Relaxed structures: Fd-3m MgAl2O4(110) on R-3m RbLaO2(10-14)

2 cells of MgAl2O4(110) on 3 of RbLaO2(10-14), with [001] along [20-2-1]; the film is strained by −2.1% and −3.4% in the plane and +2.1% along its normal. The learned potential PET-MAD placed the film on the substrate, for up to three pairs of terminations. DFT then relaxed up to 6 Å on each side of the interface, with the rest of the substrate held and the rest of the film rigid, and the same atoms of each slab alone.

The interface (56 Al, 21 La, 28 Mg, 154 O and 21 Rb atoms), relaxed in r2SCAN+rVV10:
280
Lattice="0 7.7844 0 -11.1671 0 0 0 0 53.76" pbc="T T F"
Rb -11.164 4.903 7.313
Rb -7.441 4.903 7.313
Rb -3.719 4.903 7.313
O -9.307 7.276 7.515
O -5.585 7.276 7.515
O -1.862 7.276 7.515
La -7.446 0.943 7.631
La -3.724 0.943 7.631
La -0.002 0.943 7.631
O -9.306 2.611 7.813
O -5.584 2.611 7.813
O -1.861 2.611 7.813
O -11.164 1.218 9.955
O -7.442 1.218 9.955
O -3.72 1.218 9.955
La -9.309 2.841 10.181
La -5.586 2.841 10.181
La -1.864 2.841 10.181
Rb -9.303 6.656 10.249
Rb -5.58 6.656 10.249
Rb -1.858 6.656 10.249
O -7.444 4.396 10.46
O -3.722 4.396 10.46
O 0 4.396 10.46
O -9.306 2.97 12.672
O -5.583 2.97 12.672
O -1.861 2.97 12.672
Rb -7.445 0.664 12.91
Rb -3.722 0.664 12.91
Rb 0 0.664 12.91
La -7.445 4.557 12.91
La -3.722 4.557 12.91
La 0 4.557 12.91
O -9.306 6.144 13.148
O -5.583 6.144 13.148
O -1.861 6.144 13.148
O -7.445 4.75 15.36
O -3.722 4.75 15.36
O 0 4.75 15.36
Rb -9.306 2.445 15.598
Rb -5.583 2.445 15.598
Rb -1.861 2.445 15.598
La -9.306 6.337 15.598
La -5.583 6.337 15.598
La -1.861 6.337 15.598
O -7.445 0.139 15.836
O -3.722 0.139 15.836
O 0 0.139 15.836
O -9.306 6.53 18.048
O -5.583 6.53 18.048
O -1.861 6.53 18.048
La -7.445 0.332 18.286
La -3.722 0.332 18.286
La 0 0.332 18.286
Rb -7.445 4.224 18.286
Rb -3.722 4.224 18.286
Rb 0 4.224 18.286
O -9.306 1.919 18.524
O -5.583 1.919 18.524
O -1.861 1.919 18.524
O -11.139 0.519 20.739
O -7.445 0.504 20.709
O -3.752 0.519 20.739
La -1.862 2.086 20.937
La -9.3 2.077 21.001
La -5.591 2.077 21.001
Rb -1.862 5.985 21.017
Rb -9.335 6.062 21.052
Rb -5.556 6.062 21.053
O -11.13 3.661 21.217
O -3.761 3.661 21.217
O -7.446 3.844 21.388
O -1.863 2.186 23.322
O -9.176 2.31 23.382
O -5.716 2.311 23.382
La -3.65 3.726 23.679
La -0.075 3.725 23.679
La -7.446 3.858 23.673
O -1.863 5.277 23.722
Rb -3.662 0.023 23.894
Rb -0.064 0.02 23.891
O -5.465 5.252 24.55
Rb -7.446 0.289 24.575
O -9.429 5.252 24.551
O -11.086 3.715 26.082
O -3.81 3.716 26.083
Al -10.257 5.342 26.168
Al -4.64 5.343 26.168
O -10.278 7.208 26.346
O -4.62 7.21 26.346
Mg -1.865 4.191 27.246
Mg -10.342 2.47 27.393
Mg -4.556 2.47 27.393
O -8.75 1.369 27.546
O -6.148 1.369 27.546
O -9.012 5.393 27.506
O -5.887 5.393 27.505
O -3.315 5.539 27.635
O -0.415 5.539 27.635
O -3.147 1.279 27.651
O -0.584 1.279 27.651
Mg -7.449 4.418 27.728
Al -9.011 7.39 27.654
Al -5.888 7.39 27.654
Al -3.346 7.339 27.76
Al -0.385 7.339 27.76
O -7.449 7.288 28.615
O -1.866 7.353 28.85
Al -7.449 1.474 28.866
Al -1.866 1.47 28.929
Al -10.295 5.28 29.037
Al -4.604 5.281 29.036
O -10.194 7.139 28.977
O -4.704 7.14 28.977
O -1.866 3.325 29.111
O -10.239 3.444 29.139
O -4.659 3.444 29.139
O -7.449 3.287 29.183
O -8.666 1.472 30.425
O -6.233 1.472 30.424
Al -3.245 3.353 30.426
Al -0.486 3.353 30.426
O -8.982 5.224 30.435
O -5.916 5.224 30.435
Mg -1.866 6.302 30.45
Mg -7.449 6.373 30.408
Mg -10.252 0.469 30.521
Mg -4.647 0.469 30.521
O -3.091 1.506 30.462
O -0.64 1.506 30.462
Al -8.854 3.344 30.451
Al -6.045 3.344 30.451
O -3.417 5.221 30.481
O -0.315 5.221 30.482
O -7.449 3.269 31.727
O -1.865 3.269 31.727
O -10.241 3.433 31.727
O -4.658 3.433 31.727
Al -7.449 1.405 31.903
Al -1.866 1.405 31.903
Al -10.241 5.297 31.903
Al -4.657 5.297 31.903
O -10.241 7.162 32.079
O -4.657 7.162 32.079
O -7.45 7.325 32.08
O -1.867 7.325 32.08
O -8.687 1.337 33.358
O -6.212 1.334 33.358
O -3.103 1.337 33.358
O -0.628 1.334 33.358
Mg -10.242 2.423 33.358
Mg -4.658 2.423 33.358
Mg -7.45 4.28 33.358
Mg -1.866 4.28 33.358
O -9.004 5.369 33.358
O -5.895 5.368 33.358
O -3.42 5.369 33.358
O -0.312 5.368 33.358
Al -8.845 7.244 33.358
Al -6.053 7.243 33.358
Al -3.262 7.244 33.358
Al -0.47 7.243 33.358
O -10.241 7.162 34.636
O -4.657 7.162 34.636
O -7.45 7.325 34.636
O -1.866 7.325 34.636
Al -7.449 1.405 34.813
Al -1.866 1.405 34.813
Al -10.241 5.298 34.813
Al -4.657 5.298 34.813
O -7.449 3.269 34.989
O -1.865 3.269 34.989
O -10.242 3.433 34.989
O -4.658 3.433 34.989
Mg -10.242 0.388 36.267
Mg -4.658 0.388 36.267
O -8.687 1.476 36.268
O -6.212 1.476 36.267
O -3.104 1.476 36.268
O -0.628 1.476 36.267
Al -8.845 3.351 36.267
Al -6.054 3.352 36.267
Al -3.262 3.351 36.267
Al -0.47 3.352 36.267
O -9.003 5.226 36.267
O -5.895 5.229 36.268
O -3.42 5.226 36.267
O -0.311 5.229 36.268
Mg -7.45 6.315 36.267
Mg -1.867 6.315 36.267
O -7.449 3.269 37.546
O -1.865 3.269 37.546
O -10.241 3.433 37.546
O -4.658 3.433 37.546
Al -7.449 1.405 37.722
Al -1.866 1.405 37.722
Al -10.241 5.297 37.722
Al -4.657 5.297 37.722
O -10.241 7.162 37.898
O -4.657 7.162 37.898
O -7.45 7.325 37.899
O -1.867 7.325 37.899
O -8.687 1.337 39.178
O -6.212 1.334 39.177
O -3.103 1.337 39.178
O -0.628 1.334 39.177
Mg -10.242 2.423 39.177
Mg -4.658 2.423 39.177
Mg -7.45 4.28 39.177
Mg -1.866 4.28 39.177
O -9.004 5.369 39.177
O -5.895 5.368 39.177
O -3.42 5.369 39.177
O -0.312 5.368 39.177
Al -8.845 7.244 39.177
Al -6.053 7.243 39.177
Al -3.262 7.244 39.177
Al -0.47 7.243 39.177
O -10.241 7.162 40.456
O -4.657 7.162 40.456
O -7.45 7.325 40.455
O -1.866 7.325 40.455
Al -7.449 1.405 40.632
Al -1.866 1.405 40.632
Al -10.241 5.298 40.632
Al -4.657 5.298 40.632
O -7.449 3.269 40.808
O -1.865 3.269 40.808
O -10.242 3.433 40.808
O -4.658 3.433 40.808
Mg -10.249 0.467 42.032
Mg -4.665 0.467 42.032
O -8.973 5.233 42.007
O -3.39 5.233 42.007
O -8.667 1.475 42.073
O -6.228 1.496 42.102
O -3.083 1.475 42.073
O -0.645 1.496 42.102
Al -8.836 3.328 42.093
Al -6.066 3.349 42.109
Al -3.252 3.328 42.093
Al -0.483 3.349 42.109
O -5.909 5.223 42.061
O -0.325 5.223 42.061
Mg -7.433 6.356 42.124
Mg -1.849 6.356 42.124
O -7.453 3.314 43.408
O -1.87 3.314 43.408
O -10.248 3.473 43.401
O -4.664 3.473 43.401
Al -10.193 5.301 43.36
Al -4.609 5.301 43.36
Al -7.413 1.463 43.642
Al -1.83 1.463 43.642
O -10.371 7.122 43.585
O -4.788 7.122 43.585
O -7.43 7.325 43.82
O -1.847 7.325 43.82
O -8.979 5.526 44.727
O -3.396 5.526 44.727
O -8.77 1.325 44.835
O -3.186 1.325 44.835
Al -8.989 7.381 44.78
Al -3.405 7.381 44.78
O -6.16 1.321 45.01
O -0.577 1.321 45.01
Al -5.983 7.322 44.963
Al -0.399 7.322 44.963
Mg -10.216 2.458 45.208
Mg -4.633 2.458 45.208
Mg -7.727 4.131 45.187
Mg -2.143 4.131 45.187
O -6.142 5.379 45.298
O -0.559 5.379 45.298
Al -10.142 5.317 46.109
Al -4.558 5.317 46.109
O -10.154 7.111 46.215
O -4.57 7.111 46.215
O -9.454 3.784 46.465
O -3.87 3.784 46.465

The strained slab of Fd-3m MgAl2O4(110) alone (56 Al, 28 Mg and 112 O atoms), relaxed in r2SCAN+rVV10:
196
Lattice="0 7.7844 0 -11.1671 0 0 0 0 33.6" pbc="T T F"
O -9.45 3.764 6.587
O -3.867 3.764 6.587
O -10.157 7.084 6.844
O -4.573 7.084 6.844
Al -10.135 5.294 6.949
Al -4.551 5.294 6.949
Mg -10.217 2.433 7.834
Mg -4.633 2.433 7.834
O -6.124 5.347 7.795
O -0.54 5.346 7.796
Mg -7.726 4.101 7.867
Mg -2.143 4.101 7.867
O -6.157 1.296 8.054
O -0.574 1.296 8.054
Al -5.981 7.302 8.1
Al -0.397 7.302 8.1
O -8.771 1.303 8.218
O -3.187 1.304 8.218
O -8.974 5.5 8.332
O -3.391 5.501 8.332
Al -8.988 7.359 8.273
Al -3.405 7.36 8.273
O -7.432 7.3 9.24
O -1.848 7.3 9.24
Al -7.416 1.437 9.416
Al -1.833 1.438 9.416
O -10.365 7.101 9.473
O -4.781 7.101 9.473
O -7.457 3.289 9.653
O -1.873 3.289 9.653
O -10.249 3.442 9.658
O -4.665 3.443 9.658
Al -10.199 5.275 9.689
Al -4.615 5.276 9.689
Mg -7.437 6.327 10.938
Mg -1.854 6.327 10.938
Mg -10.251 0.437 11.032
Mg -4.668 0.437 11.032
O -8.669 1.449 10.986
O -3.085 1.448 10.986
O -6.229 1.469 10.958
O -0.645 1.469 10.958
Al -8.839 3.303 10.969
Al -6.067 3.323 10.954
Al -3.255 3.303 10.969
Al -0.483 3.323 10.954
O -8.979 5.207 11.05
O -5.91 5.198 10.999
O -3.395 5.207 11.05
O -0.327 5.198 10.999
O -7.45 3.243 12.258
O -1.867 3.243 12.258
O -10.242 3.406 12.258
O -4.659 3.406 12.258
Al -7.45 1.378 12.435
Al -1.867 1.378 12.435
Al -10.242 5.271 12.435
Al -4.659 5.271 12.435
O -10.242 7.135 12.611
O -4.658 7.135 12.611
O -7.451 7.298 12.611
O -1.868 7.298 12.611
O -8.688 1.31 13.89
O -6.213 1.307 13.889
O -3.104 1.31 13.89
O -0.629 1.307 13.889
Mg -10.243 2.396 13.889
Mg -4.66 2.396 13.889
Mg -7.451 4.253 13.889
Mg -1.867 4.253 13.889
O -9.005 5.342 13.889
O -5.897 5.341 13.89
O -3.421 5.342 13.889
O -0.313 5.341 13.89
Al -8.846 7.218 13.89
Al -6.055 7.216 13.889
Al -3.263 7.218 13.89
Al -0.471 7.216 13.889
O -10.242 7.135 15.168
O -4.658 7.135 15.168
O -7.451 7.299 15.168
O -1.867 7.299 15.168
Al -7.45 1.378 15.344
Al -1.867 1.378 15.344
Al -10.242 5.271 15.345
Al -4.659 5.271 15.345
O -7.45 3.243 15.521
O -1.867 3.243 15.521
O -10.243 3.406 15.521
O -4.659 3.406 15.521
Mg -10.243 0.361 16.799
Mg -4.659 0.361 16.799
O -8.688 1.449 16.799
O -6.213 1.449 16.799
O -3.105 1.449 16.799
O -0.63 1.449 16.799
Al -8.846 3.324 16.799
Al -6.055 3.325 16.799
Al -3.263 3.324 16.799
Al -0.471 3.325 16.799
O -9.005 5.199 16.799
O -5.896 5.202 16.8
O -3.421 5.199 16.799
O -0.312 5.202 16.8
Mg -7.451 6.288 16.799
Mg -1.868 6.288 16.799
O -7.45 3.243 18.078
O -1.867 3.243 18.078
O -10.242 3.406 18.078
O -4.659 3.406 18.078
Al -7.45 1.378 18.254
Al -1.867 1.378 18.254
Al -10.242 5.271 18.254
Al -4.659 5.271 18.254
O -10.242 7.135 18.43
O -4.658 7.135 18.43
O -7.451 7.298 18.43
O -1.868 7.298 18.43
O -8.688 1.31 19.709
O -6.213 1.307 19.708
O -3.104 1.31 19.709
O -0.629 1.307 19.708
Mg -10.243 2.396 19.709
Mg -4.66 2.396 19.709
Mg -7.451 4.253 19.709
Mg -1.867 4.253 19.709
O -9.005 5.342 19.708
O -5.897 5.341 19.709
O -3.421 5.342 19.708
O -0.313 5.341 19.709
Al -8.846 7.218 19.709
Al -6.055 7.216 19.709
Al -3.263 7.218 19.709
Al -0.471 7.216 19.709
O -10.242 7.135 20.987
O -4.658 7.135 20.987
O -7.451 7.299 20.987
O -1.867 7.299 20.987
Al -7.45 1.378 21.164
Al -1.867 1.378 21.164
Al -10.242 5.271 21.164
Al -4.659 5.271 21.164
O -7.45 3.243 21.34
O -1.867 3.243 21.34
O -10.243 3.406 21.34
O -4.659 3.406 21.34
O -8.974 5.206 22.539
O -3.391 5.206 22.539
Mg -10.25 0.44 22.564
Mg -4.667 0.44 22.564
O -8.668 1.448 22.605
O -3.084 1.448 22.605
O -6.229 1.469 22.634
O -0.646 1.469 22.634
Al -8.837 3.301 22.625
Al -6.067 3.322 22.641
Al -3.253 3.301 22.625
Al -0.484 3.322 22.641
O -5.91 5.197 22.593
O -0.326 5.197 22.593
Mg -7.434 6.329 22.656
Mg -1.85 6.329 22.656
O -7.454 3.287 23.94
O -1.871 3.287 23.94
O -10.249 3.446 23.933
O -4.665 3.446 23.933
Al -10.194 5.274 23.892
Al -4.61 5.274 23.892
O -10.372 7.095 24.117
O -4.789 7.095 24.117
Al -7.414 1.436 24.174
Al -1.831 1.436 24.174
O -7.431 7.298 24.351
O -1.848 7.298 24.351
O -8.981 5.499 25.258
O -3.397 5.499 25.258
Al -8.99 7.354 25.312
Al -3.406 7.354 25.312
O -8.771 1.299 25.367
O -3.187 1.299 25.367
O -6.162 1.294 25.541
O -0.578 1.294 25.541
Al -5.984 7.295 25.495
Al -0.4 7.295 25.495
Mg -10.217 2.431 25.739
Mg -4.634 2.431 25.739
Mg -7.728 4.104 25.719
Mg -2.145 4.104 25.719
O -6.143 5.352 25.829
O -0.56 5.352 25.829
Al -10.143 5.29 26.641
Al -4.559 5.29 26.641
O -10.155 7.084 26.746
O -4.571 7.084 26.746
O -9.455 3.757 26.997
O -3.871 3.757 26.997
